Relaxed point defects in GeZrO4 (I41/a)

Each is one defect in a periodic cell, named by the atoms that it adds and removes. Nearby atoms may have rearranged, and its site needn't be the most stable one. Unless it was free, the lattice is the bulk crystal's, which may come from another functional.

Sb in place of one Ge atom (Ge15O64SbZr16, charge -1), loosely relaxed in r2SCAN:
96
Lattice="-9.7449 0 0 0 -9.7449 0 -4.8724 -4.8724 10.594" pbc="T T T"
O -1.533 -9.509 0.329
O -8.207 -7.517 0.306
O -6.173 -4.455 0.445
O -1.278 -4.507 0.448
O -8.461 -2.788 0.445
O -3.565 -2.839 0.439
O -6.197 -9.374 0.473
O -3.539 -7.666 0.471
Sb -9.735 -8.523 1.33
Ge -4.868 -8.518 1.297
Zr -7.248 -6.056 1.295
Ge -4.867 -3.648 1.331
Zr -2.488 -1.245 1.299
Zr -2.461 -6.03 1.362
Ge -9.738 -3.65 1.36
Zr -7.271 -1.269 1.362
O -4.012 -9.8 2.213
O -5.729 -7.241 2.213
O -8.892 -4.985 2.184
O -4.06 -4.954 2.216
O -10.602 -2.333 2.193
O -5.675 -2.343 2.218
O -8.76 -10.079 2.33
O -10.746 -7.002 2.35
O -6.416 -9.832 3.141
O -1.53 -9.781 3.064
O -8.206 -7.268 3.062
O -3.336 -7.213 3.139
O -6.452 -4.976 3.132
O -1.604 -4.823 3.109
O -8.139 -2.498 3.102
O -3.287 -2.322 3.13
Ge -2.422 -8.513 3.947
Zr -9.686 -10.995 3.969
Zr -4.854 -10.943 3.991
Ge -7.312 -8.526 3.959
Zr -9.795 -6.059 3.97
Zr -4.882 -6.095 3.991
Ge -2.458 -3.598 4.043
Ge -7.278 -3.703 4.055
O -8.59 -9.375 4.87
O -3.707 -9.367 4.854
O -10.901 -7.671 4.882
O -6.026 -7.673 4.858
O -8.614 -4.521 4.896
O -3.756 -4.498 4.875
O -10.868 -2.789 4.895
O -5.978 -2.799 4.876
O -8.565 -11.828 5.733
O -3.698 -11.817 5.747
O -10.853 -10.114 5.741
O -8.619 -6.943 5.736
O -10.904 -5.227 5.74
O -5.977 -10.12 5.775
O -3.762 -6.919 5.778
O -6.038 -5.223 5.75
Ge -7.285 -10.976 6.635
Ge -12.161 -10.942 6.619
Zr -9.742 -8.527 6.605
Zr -4.865 -8.524 6.628
Ge -12.193 -6.071 6.636
Ge -7.319 -6.107 6.618
Zr -9.74 -3.652 6.627
Zr -4.865 -3.648 6.648
O -6.45 -12.277 7.517
O -11.309 -12.225 7.518
O -8.165 -9.692 7.502
O -13.009 -9.628 7.476
O -11.313 -7.353 7.507
O -6.465 -7.414 7.479
O -13.024 -4.765 7.515
O -8.166 -4.821 7.516
O -8.87 -12.266 8.356
O -4.01 -12.234 8.37
O -5.714 -9.683 8.399
O -10.587 -9.632 8.381
O -8.889 -7.411 8.377
O -4.017 -7.361 8.397
O -10.602 -4.777 8.359
O -5.718 -4.803 8.381
Ge -9.685 -10.932 9.204
Ge -9.787 -6.112 9.205
Zr -7.334 -13.447 9.284
Zr -12.143 -13.337 9.283
Ge -4.856 -10.968 9.301
Zr -12.187 -8.509 9.263
Zr -7.287 -8.536 9.263
Ge -4.871 -6.077 9.3
O -13.304 -10.055 10.115
O -8.408 -10.105 10.12
O -6.176 -6.977 10.117
O -11.066 -6.937 10.121
O -8.572 -5.252 10.148
O -6.119 -11.861 10.192
O -10.896 -11.79 10.152
O -13.355 -5.181 10.189

Sb in place of one Ge atom (Ge31O128SbZr32, charge +1), relaxed in r2SCAN:
192
Lattice="9.7449 9.7449 0 -9.7449 9.7449 0 0 9.7449 10.594" pbc="T T T"
O 1.48 2.138 0.425
O -1.292 5.208 0.444
O 3.589 5.269 0.441
O -3.577 6.929 0.441
O 6.155 6.917 0.441
O 8.261 10.049 0.426
O -6.181 10.118 0.44
O -1.3 10.109 0.449
O 3.56 10.122 0.45
O -3.561 11.807 0.449
O 1.298 11.82 0.449
O 6.177 11.813 0.438
O 3.576 15 0.441
O 1.293 16.721 0.444
O 1.298 6.941 0.451
O -1.298 14.988 0.451
Sb 0.001 1.217 1.138
Ge -0.003 6.085 1.322
Zr -7.275 8.51 1.341
Zr -2.435 8.526 1.325
Zr 2.429 8.535 1.325
Ge -4.872 10.966 1.317
Ge -0.001 10.964 1.322
Ge 4.872 10.962 1.317
Zr -2.429 13.395 1.325
Zr 2.435 13.401 1.325
Zr 7.278 13.417 1.34
Zr -7.243 13.469 1.34
Ge 0.004 15.843 1.322
Ge 4.873 15.836 1.329
Zr -2.501 18.204 1.34
Ge -4.873 15.838 1.354
O 0.857 4.79 2.202
O -0.855 7.382 2.2
O 4.02 7.402 2.207
O -4.029 9.66 2.195
O 0.846 9.666 2.205
O 5.712 9.658 2.202
O -5.711 12.272 2.201
O -0.847 12.262 2.205
O 4.029 12.268 2.195
O 8.881 12.286 2.212
O -4.02 14.529 2.207
O 0.855 14.545 2.2
O 5.716 14.534 2.201
O -0.855 17.138 2.201
O 4.03 17.138 2.201
O 0.866 19.386 2.214
O -1.589 4.791 3.1
O -3.29 7.387 3.093
O 1.585 7.397 3.101
O -6.46 9.665 3.095
O -1.591 9.658 3.099
O 3.28 9.665 3.102
O -8.17 12.251 3.076
O -3.281 12.264 3.101
O 1.59 12.27 3.1
O 6.461 12.263 3.094
O -1.586 14.532 3.101
O 3.29 14.54 3.092
O -6.446 14.554 3.107
O -3.299 17.12 3.108
O 1.59 17.135 3.1
O -1.573 19.421 3.076
Ge -2.436 6.094 3.978
Ge 2.437 6.105 3.984
Zr -4.869 8.533 3.976
Zr 0 8.532 3.974
Zr 4.862 8.534 3.983
Ge -2.432 10.964 3.977
Ge 2.431 10.965 3.979
Zr -9.735 13.41 3.981
Zr -4.862 13.395 3.982
Zr -0.001 13.396 3.974
Zr 4.869 13.395 3.975
Ge -2.437 15.824 3.985
Ge 2.436 15.832 3.977
Zr -0.009 18.262 3.981
Ge -2.428 20.708 3.969
Ge 2.428 20.709 3.972
O -3.739 10.116 4.847
O -6.014 11.815 4.845
O 3.739 11.812 4.848
O 6.005 14.986 4.847
O 3.739 16.686 4.846
O -3.73 19.858 4.845
O 1.131 19.854 4.847
O -1.131 21.563 4.846
O -1.136 6.946 4.853
O 1.136 10.114 4.863
O -1.137 11.814 4.861
O -8.606 14.991 4.853
O -3.738 14.981 4.86
O 1.135 14.982 4.852
O -6.008 16.693 4.86
O -1.14 16.682 4.854
O -1.136 9.381 5.747
O -3.737 12.548 5.749
O 1.136 12.547 5.747
O 6.014 12.551 5.736
O -6.008 14.251 5.749
O 3.734 14.251 5.738
O 8.615 14.254 5.746
O -3.738 17.423 5.75
O 1.129 17.419 5.746
O 6.011 17.422 5.739
O -1.138 19.119 5.74
O 3.729 19.123 5.736
O 1.138 22.298 5.74
O 1.135 7.679 5.752
O 3.735 9.382 5.75
O -1.136 14.25 5.751
Zr -0.003 6.093 6.622
Ge -2.438 8.528 6.614
Zr -0.001 10.965 6.627
Ge -7.314 13.408 6.622
Ge -2.437 13.4 6.627
Ge 2.437 13.401 6.614
Zr -4.873 15.837 6.625
Zr 0.002 15.834 6.622
Zr 4.872 15.837 6.614
Ge -7.309 18.274 6.628
Ge -2.431 18.265 6.623
Ge 2.429 18.276 6.616
Zr -4.852 20.708 6.61
Zr -0.001 20.709 6.62
Zr 4.851 20.711 6.609
Ge -2.43 23.142 6.617
O 1.585 9.815 7.53
O -1.588 12.112 7.528
O 3.302 12.102 7.486
O -3.289 14.7 7.501
O 1.579 14.69 7.502
O 6.46 14.694 7.494
O -6.457 16.975 7.502
O -1.589 16.958 7.499
O 3.284 16.98 7.494
O 8.166 16.985 7.503
O -3.281 19.565 7.498
O 1.579 19.574 7.494
O 6.441 19.57 7.487
O -1.581 21.843 7.494
O 3.279 21.852 7.497
O 1.588 24.46 7.498
O -0.883 9.834 8.382
O -4.042 12.1 8.384
O 0.879 12.096 8.383
O -5.718 14.709 8.402
O -0.866 14.668 8.406
O 4.027 14.711 8.381
O -8.88 17.006 8.407
O -4.028 16.965 8.402
O 0.841 16.965 8.395
O 5.716 16.963 8.382
O -5.705 19.575 8.385
O -0.851 19.566 8.392
O 4.004 19.579 8.377
O -4.006 21.841 8.376
O 0.85 21.852 8.392
O -0.843 24.454 8.395
Zr 2.503 10.999 9.235
Ge 4.905 13.416 9.236
Ge 4.839 18.259 9.237
Zr 7.239 20.677 9.235
Ge 0.037 13.401 9.255
Zr -7.31 15.84 9.271
Zr -2.435 15.834 9.271
Zr 2.437 15.847 9.262
Zr 7.307 15.828 9.262
Ge -4.868 18.272 9.27
Ge -0.003 18.27 9.274
Ge 9.705 18.274 9.253
Zr -2.428 20.706 9.269
Zr 2.427 20.713 9.269
Ge 0.001 23.149 9.273
Ge 4.866 23.147 9.271
O -3.535 14.21 10.134
O 1.315 14.267 10.145
O -1.3 17.411 10.149
O 3.55 17.431 10.14
O -6.212 17.465 10.133
O -3.57 19.118 10.148
O 1.294 19.125 10.148
O 6.12 19.103 10.131
O -6.121 22.316 10.13
O -1.296 22.294 10.148
O 3.567 22.301 10.147
O -3.55 23.988 10.139
O 1.299 24.008 10.149
O -1.316 27.153 10.146
O -1.107 12.389 10.229
O -8.644 19.288 10.232

Sb in place of one Ge atom (Ge31O128SbZr32, atomic moments summing to 0.9 μB), relaxed in r2SCAN:
192
Lattice="9.7449 9.7449 0 -9.7449 9.7449 0 0 9.7449 10.594" pbc="T T T"
O 1.485 2.143 0.383
O -1.302 5.242 0.446
O 3.583 5.265 0.438
O -3.567 6.939 0.447
O 1.294 6.946 0.45
O 6.162 6.918 0.438
O 8.26 10.038 0.383
O -6.161 10.097 0.442
O -1.295 10.109 0.445
O 1.294 11.816 0.445
O 6.161 11.829 0.442
O 3.566 14.987 0.447
O 1.303 16.684 0.446
O 3.554 10.123 0.452
O -3.553 11.804 0.451
O -1.293 14.98 0.451
Sb 0.001 1.217 1.324
Zr 2.485 3.697 1.309
Ge -4.873 6.09 1.307
Ge -0.003 6.091 1.331
Zr -2.432 8.532 1.326
Zr 2.43 8.532 1.321
Zr 7.261 8.484 1.309
Ge -4.871 10.967 1.316
Ge 0 10.963 1.324
Ge 4.872 10.959 1.316
Zr -2.43 13.395 1.322
Zr 2.432 13.392 1.326
Zr 7.267 13.447 1.338
Ge -4.872 15.836 1.341
Ge 0.004 15.835 1.332
Zr 2.478 18.224 1.339
O 0.868 4.803 2.206
O -0.84 7.409 2.195
O 4.024 7.397 2.202
O -4.016 9.67 2.197
O 0.854 9.669 2.203
O 5.721 9.66 2.202
O -5.72 12.266 2.201
O -0.854 12.257 2.203
O 4.017 12.256 2.197
O -4.023 14.53 2.202
O 0.841 14.516 2.196
O 5.699 14.545 2.21
O -0.866 17.124 2.206
O 4.046 17.125 2.21
O 8.821 12.448 2.264
O 0.925 19.223 2.266
O -1.6 4.866 3.104
O -3.279 7.417 3.104
O 1.592 7.402 3.101
O -6.433 9.666 3.104
O -1.581 9.668 3.098
O 3.286 9.661 3.101
O -8.217 12.203 3.053
O -3.286 12.266 3.1
O 1.582 12.257 3.098
O 6.434 12.261 3.103
O -6.455 14.538 3.109
O -1.591 14.525 3.102
O 3.28 14.509 3.103
O -3.289 17.134 3.11
O 1.601 17.06 3.104
O -1.526 19.468 3.053
Zr -0.024 3.695 3.979
Ge 2.439 6.101 3.975
Zr -4.866 8.533 3.977
Zr 0.005 8.536 3.975
Zr 4.872 8.532 3.977
Ge -2.436 10.964 3.973
Ge 2.437 10.962 3.975
Ge 7.316 10.971 3.967
Zr -4.871 13.394 3.977
Zr -0.005 13.39 3.975
Zr 4.867 13.394 3.977
Ge -2.438 15.826 3.977
Ge 2.452 15.797 4.007
Ge 7.294 15.873 4.008
Zr 0.025 18.232 3.98
Ge 2.429 20.701 3.969
O -3.74 10.119 4.85
O -6.028 11.821 4.845
O -3.716 19.851 4.844
O -1.132 6.965 4.869
O 1.138 10.115 4.857
O -1.139 11.812 4.856
O 3.741 11.807 4.85
O -8.606 15.004 4.856
O -3.741 14.982 4.851
O 1.133 14.961 4.869
O 5.997 14.992 4.859
O -6.003 16.69 4.85
O -1.137 16.667 4.856
O 3.749 16.68 4.858
O 1.14 19.848 4.856
O -1.139 21.569 4.855
O -1.138 9.388 5.748
O 3.743 9.378 5.747
O -3.742 12.549 5.747
O 1.139 12.538 5.748
O 6.011 12.551 5.741
O 3.724 14.25 5.741
O -6.008 14.252 5.747
O 8.608 14.263 5.747
O -3.736 17.419 5.747
O 1.138 17.408 5.746
O 6.021 17.42 5.741
O -1.132 19.114 5.727
O 3.734 19.121 5.741
O 1.133 22.302 5.728
O 1.14 7.688 5.752
O -1.14 14.238 5.751
Zr 0.005 6.105 6.626
Ge -2.432 8.531 6.622
Zr 0 10.963 6.631
Ge -7.315 13.404 6.613
Ge -2.441 13.393 6.629
Ge 2.432 13.395 6.623
Zr -4.873 15.836 6.622
Zr -0.005 15.822 6.626
Zr 4.872 15.836 6.621
Ge -7.304 18.279 6.63
Ge -2.429 18.268 6.612
Ge 2.431 18.276 6.619
Zr -4.858 20.704 6.616
Zr 0 20.708 6.61
Zr 4.858 20.713 6.616
Ge -2.431 23.141 6.619
O 1.594 9.831 7.515
O -1.594 12.096 7.514
O 3.3 12.101 7.495
O -3.289 14.699 7.495
O 1.586 14.698 7.501
O 6.458 14.688 7.5
O -6.457 16.972 7.496
O -1.586 16.966 7.495
O 3.287 16.983 7.5
O 8.158 16.974 7.501
O -3.275 19.569 7.49
O 1.575 19.57 7.493
O 6.445 19.569 7.495
O -1.575 21.846 7.494
O 3.275 21.847 7.491
O 1.586 24.45 7.495
O -0.86 9.824 8.386
O -4.04 12.1 8.386
O 0.86 12.103 8.387
O -5.726 14.703 8.392
O -0.858 14.681 8.397
O 4.028 14.711 8.382
O -8.888 16.991 8.398
O -4.02 16.968 8.392
O 0.844 16.967 8.391
O 5.716 16.96 8.383
O -5.705 19.571 8.386
O -0.849 19.569 8.385
O 3.998 19.577 8.373
O -3.998 21.84 8.372
O 0.848 21.847 8.385
O -0.844 24.449 8.392
Ge 4.911 13.415 9.233
Ge 4.834 18.258 9.235
Ge 0.006 13.393 9.273
Zr -2.432 15.837 9.265
Zr 2.43 15.842 9.264
Ge -4.864 18.27 9.267
Ge -0.001 18.271 9.267
Ge 9.737 18.279 9.273
Zr -7.269 20.733 9.262
Zr -2.428 20.703 9.267
Zr 2.427 20.713 9.267
Zr 7.269 20.683 9.262
Ge 0 23.145 9.268
Ge 4.863 23.146 9.266
Zr -2.431 25.575 9.264
Zr 2.431 25.579 9.265
O -3.574 14.252 10.132
O 1.297 14.274 10.138
O -6.172 17.419 10.133
O -1.302 17.422 10.141
O 3.546 17.429 10.138
O -3.562 19.117 10.14
O 1.294 19.127 10.143
O 6.097 19.108 10.138
O -6.097 22.309 10.136
O -1.295 22.29 10.144
O 3.561 22.299 10.141
O -3.546 23.988 10.138
O 1.302 23.994 10.142
O -1.298 27.142 10.138
O -1.24 12.49 10.188
O -8.506 19.182 10.189

Sb in place of one Ge atom (Ge15O64SbZr16, charge +1), loosely relaxed in HSE06:
96
Lattice="-9.7449 0 0 0 -9.7449 0 -4.8724 -4.8724 10.594" pbc="T T T"
O -6.198 -9.365 0.449
O -1.479 -9.446 0.428
O -3.552 -7.694 0.446
O -8.27 -7.61 0.424
O -6.147 -4.466 0.443
O -1.284 -4.545 0.443
O -3.584 -2.858 0.443
O -8.447 -2.774 0.446
Sb -9.741 -8.536 1.117
Ge -4.87 -8.535 1.31
Zr -2.46 -6.083 1.339
Zr -7.239 -6.029 1.339
Ge -9.739 -3.661 1.311
Zr -2.499 -1.294 1.336
Zr -7.274 -1.239 1.34
Ge -4.867 -3.66 1.372
O -8.883 -9.849 2.195
O -4.037 -9.843 2.195
O -10.597 -7.221 2.194
O -5.697 -7.22 2.193
O -8.88 -4.956 2.187
O -4.024 -4.979 2.204
O -10.6 -2.364 2.184
O -5.708 -2.338 2.201
O -6.463 -9.833 3.106
O -1.577 -9.833 3.078
O -8.156 -7.233 3.079
O -3.271 -7.231 3.106
O -1.586 -4.967 3.098
O -6.431 -4.927 3.101
O -8.15 -2.357 3.099
O -3.303 -2.391 3.102
Zr -9.747 -10.977 3.97
Zr -4.873 -10.955 3.988
Ge -7.313 -8.526 3.971
Ge -2.421 -8.539 3.967
Zr -9.734 -6.092 3.97
Zr -4.861 -6.109 3.989
Ge -2.432 -3.676 3.987
Ge -7.305 -3.647 3.991
O -8.612 -9.385 4.835
O -3.725 -9.381 4.845
O -10.866 -7.685 4.836
O -6.008 -7.684 4.845
O -8.607 -4.512 4.84
O -10.875 -2.813 4.838
O -3.733 -4.517 4.864
O -6.005 -2.801 4.863
O -8.597 -11.825 5.735
O -3.736 -11.816 5.748
O -10.879 -10.121 5.738
O -8.6 -6.949 5.737
O -10.889 -5.24 5.736
O -6.007 -5.244 5.747
O -5.993 -10.118 5.756
O -3.742 -6.947 5.757
Ge -12.184 -10.958 6.611
Ge -7.301 -10.974 6.614
Zr -9.74 -8.534 6.605
Zr -4.869 -8.533 6.618
Ge -12.185 -6.088 6.619
Ge -7.301 -6.106 6.612
Zr -9.744 -3.658 6.596
Zr -4.873 -3.656 6.629
O -11.325 -12.26 7.478
O -6.457 -12.259 7.521
O -13.025 -9.656 7.494
O -8.156 -9.677 7.485
O -11.319 -7.379 7.49
O -6.449 -7.4 7.496
O -13.037 -4.809 7.526
O -8.17 -4.813 7.484
O -8.902 -12.28 8.369
O -3.988 -12.264 8.387
O -5.722 -9.691 8.41
O -10.578 -9.646 8.39
O -8.902 -7.418 8.389
O -4.012 -7.371 8.411
O -10.591 -4.782 8.367
O -5.757 -4.793 8.384
Zr -12.116 -13.361 9.232
Zr -7.375 -13.442 9.231
Ge -9.713 -10.95 9.232
Ge -9.77 -6.112 9.222
Ge -4.913 -6.098 9.248
Ge -4.829 -10.963 9.262
Zr -12.172 -8.518 9.261
Zr -7.308 -8.544 9.259
O -10.997 -11.784 10.126
O -8.368 -10.179 10.112
O -13.296 -10.089 10.141
O -6.189 -6.968 10.137
O -11.111 -6.883 10.113
O -8.498 -5.273 10.128
O -5.973 -11.983 10.226
O -13.524 -5.074 10.226

Sb in place of one Ge atom (Ge15O64SbZr16, atomic moments summing to 0.9 μB), loosely relaxed in HSE06:
96
Lattice="-9.7449 0 0 0 -9.7449 0 -4.8724 -4.8724 10.594" pbc="T T T"
O -1.472 -9.464 0.378
O -8.268 -7.599 0.378
O -6.17 -4.478 0.438
O -1.292 -4.512 0.442
O -8.446 -2.807 0.443
O -3.568 -2.842 0.438
O -6.181 -9.385 0.454
O -3.556 -7.679 0.455
Sb -9.742 -8.532 1.32
Ge -4.869 -8.532 1.307
Zr -7.261 -6.06 1.304
Zr -2.47 -6.05 1.333
Ge -9.742 -3.66 1.333
Ge -4.869 -3.66 1.321
Zr -7.269 -1.268 1.333
Zr -2.479 -1.26 1.304
O -4.014 -9.827 2.196
O -5.724 -7.238 2.196
O -8.888 -4.973 2.183
O -4.052 -4.963 2.2
O -5.687 -2.356 2.199
O -10.594 -2.345 2.183
O -8.807 -10.004 2.261
O -10.675 -7.057 2.259
O -6.431 -9.843 3.115
O -1.522 -9.767 3.053
O -8.215 -7.296 3.053
O -3.306 -7.221 3.115
O -6.462 -4.982 3.118
O -1.603 -4.888 3.103
O -8.136 -2.431 3.101
O -3.277 -2.336 3.117
Zr -9.707 -10.997 3.97
Zr -4.864 -10.959 3.981
Ge -7.31 -8.542 3.958
Ge -2.428 -8.522 3.959
Zr -9.775 -6.066 3.968
Zr -4.874 -6.104 3.981
Ge -7.289 -3.686 4.013
Ge -2.449 -3.631 4.013
O -8.6 -9.388 4.848
O -3.717 -9.381 4.838
O -10.882 -7.674 4.849
O -6.021 -7.682 4.838
O -8.614 -4.515 4.863
O -3.75 -4.505 4.857
O -10.87 -2.802 4.864
O -5.988 -2.813 4.857
O -8.588 -11.827 5.737
O -3.718 -11.823 5.746
O -10.871 -10.119 5.729
O -8.612 -6.945 5.728
O -10.895 -5.238 5.737
O -6.02 -5.242 5.746
O -5.986 -10.126 5.758
O -3.751 -6.94 5.757
Ge -12.17 -10.958 6.611
Ge -7.294 -10.976 6.621
Zr -9.741 -8.533 6.6
Zr -4.869 -8.533 6.616
Ge -12.189 -6.089 6.62
Ge -7.313 -6.108 6.611
Zr -9.742 -3.659 6.617
Zr -4.869 -3.659 6.633
O -11.321 -12.252 7.495
O -6.454 -12.273 7.504
O -13.02 -9.65 7.474
O -8.16 -9.684 7.485
O -11.323 -7.381 7.485
O -6.462 -7.415 7.474
O -13.028 -4.791 7.504
O -8.161 -4.812 7.492
O -8.885 -12.276 8.368
O -4.012 -12.264 8.384
O -10.588 -9.651 8.376
O -5.718 -9.683 8.395
O -8.896 -7.413 8.375
O -4.02 -7.381 8.395
O -10.597 -4.788 8.368
O -5.726 -4.8 8.384
Ge -9.713 -10.951 9.219
Zr -7.297 -8.537 9.25
Ge -9.77 -6.112 9.22
Zr -12.147 -13.37 9.263
Zr -7.336 -13.437 9.262
Ge -4.859 -10.973 9.273
Zr -12.186 -8.527 9.251
Ge -4.879 -6.091 9.272
O -10.97 -11.797 10.13
O -13.303 -10.095 10.116
O -8.414 -10.126 10.113
O -6.18 -6.968 10.116
O -11.07 -6.937 10.112
O -8.512 -5.266 10.128
O -6.105 -11.877 10.18
O -13.379 -5.186 10.18

Sb in place of one Ge atom (Ge15O64SbZr16, charge -1), loosely relaxed in HSE06:
96
Lattice="-9.7449 0 0 0 -9.7449 0 -4.8724 -4.8724 10.594" pbc="T T T"
O -1.536 -9.502 0.335
O -8.202 -7.527 0.313
O -6.174 -4.456 0.448
O -3.563 -2.839 0.447
O -6.194 -9.373 0.474
O -3.541 -7.666 0.472
O -1.281 -4.505 0.454
O -8.457 -2.79 0.452
Sb -9.74 -8.526 1.329
Ge -4.867 -8.519 1.3
Zr -7.251 -6.058 1.293
Ge -4.868 -3.648 1.33
Zr -2.481 -1.238 1.295
Zr -2.457 -6.033 1.367
Ge -9.737 -3.65 1.36
Zr -7.277 -1.267 1.366
O -4.011 -9.805 2.206
O -5.727 -7.237 2.206
O -8.891 -4.984 2.183
O -4.06 -4.954 2.21
O -10.601 -2.333 2.191
O -5.674 -2.342 2.213
O -8.765 -10.079 2.326
O -10.736 -6.996 2.341
O -6.416 -9.832 3.145
O -1.528 -9.777 3.071
O -8.208 -7.273 3.065
O -3.332 -7.213 3.143
O -6.452 -4.981 3.138
O -1.607 -4.824 3.115
O -8.135 -2.492 3.111
O -3.285 -2.317 3.135
Zr -9.68 -10.995 3.967
Zr -4.857 -10.939 3.991
Ge -7.312 -8.528 3.962
Ge -2.424 -8.512 3.952
Zr -9.8 -6.059 3.969
Zr -4.879 -6.099 3.993
Ge -2.457 -3.596 4.043
Ge -7.278 -3.704 4.052
O -8.593 -9.373 4.867
O -3.71 -9.368 4.85
O -10.894 -7.674 4.874
O -6.024 -7.674 4.853
O -8.616 -4.52 4.892
O -3.757 -4.493 4.87
O -10.866 -2.788 4.892
O -5.978 -2.802 4.872
O -8.57 -11.825 5.74
O -10.852 -10.115 5.747
O -8.62 -6.94 5.74
O -10.902 -5.228 5.744
O -3.703 -11.815 5.753
O -5.975 -10.122 5.781
O -3.762 -6.918 5.781
O -6.034 -5.227 5.754
Ge -7.286 -10.976 6.635
Ge -12.162 -10.943 6.619
Zr -9.741 -8.522 6.606
Zr -4.864 -8.521 6.626
Ge -12.192 -6.073 6.636
Ge -7.319 -6.106 6.619
Zr -9.74 -3.655 6.626
Zr -4.867 -3.651 6.648
O -6.453 -12.279 7.512
O -11.312 -12.229 7.513
O -8.162 -9.689 7.497
O -13.008 -9.628 7.472
O -11.317 -7.357 7.501
O -6.466 -7.415 7.474
O -13.023 -4.765 7.509
O -8.164 -4.817 7.512
O -8.871 -12.268 8.362
O -4.015 -12.239 8.377
O -5.712 -9.679 8.402
O -10.584 -9.632 8.384
O -8.892 -7.411 8.382
O -4.02 -7.364 8.402
O -10.603 -4.774 8.363
O -5.715 -4.799 8.386
Ge -9.683 -10.932 9.205
Ge -9.791 -6.112 9.205
Zr -7.331 -13.455 9.287
Zr -12.144 -13.336 9.284
Ge -4.857 -10.967 9.297
Zr -12.188 -8.506 9.262
Zr -7.286 -8.533 9.261
Ge -4.873 -6.077 9.298
O -10.9 -11.787 10.142
O -13.303 -10.057 10.108
O -8.404 -10.106 10.116
O -6.176 -6.978 10.111
O -11.07 -6.934 10.118
O -8.572 -5.257 10.14
O -6.116 -11.862 10.187
O -13.358 -5.179 10.185
